Relaxed crystal structures

Mg3BeAl8O16 (P63mc), relaxed in r2SCAN:
{"group": "P6_3mc", "cell": {"a": 5.68, "c": 18.323}, "sites": [["Mg", "2a", 0, 0, 0], ["Mg", "2a", 0, 0, 0.2008], ["Mg", "2b", "1/3", "2/3", 0.2665], ["Be", "2b", "1/3", "2/3", 0.0038], ["Al", "2b", "1/3", "2/3", 0.4506], ["Al", "2b", "1/3", "2/3", 0.733], ["Al", "6c", 0.167, 0.833, 0.8609], ["Al", "6c", 0.4984, 0.5016, 0.1066], ["O", "2a", 0, 0, 0.3088], ["O", "2b", "1/3", "2/3", 0.1615], ["O", "2b", "1/3", "2/3", 0.5483], ["O", "2b", "1/3", "2/3", 0.9165], ["O", "6c", 0.1618, 0.8382, 0.4175], ["O", "6c", 0.1852, 0.8148, 0.0476], ["O", "6c", 0.1857, 0.8143, 0.6657], ["O", "6c", 0.4807, 0.5193, 0.8003]]}

CaMg2Al6O12 (P-6), relaxed in r2SCAN:
{"group": "P-6", "cell": {"a": 8.752, "c": 2.8}, "sites": [["Ca", "1a", 0, 0, 0], ["Mg", "1e", "2/3", "1/3", 0], ["Mg", "1d", "1/3", "2/3", 0.5], ["Al", "3j", 0.9869, 0.3432, 0], ["Al", "3k", 0.0095, 0.6537, 0.5], ["O", "3j", 0.1317, 0.598, 0], ["O", "3k", 0.8702, 0.4006, 0.5], ["O", "3j", 0.3105, 0.2017, 0], ["O", "3k", 0.7087, 0.8104, 0.5]]}
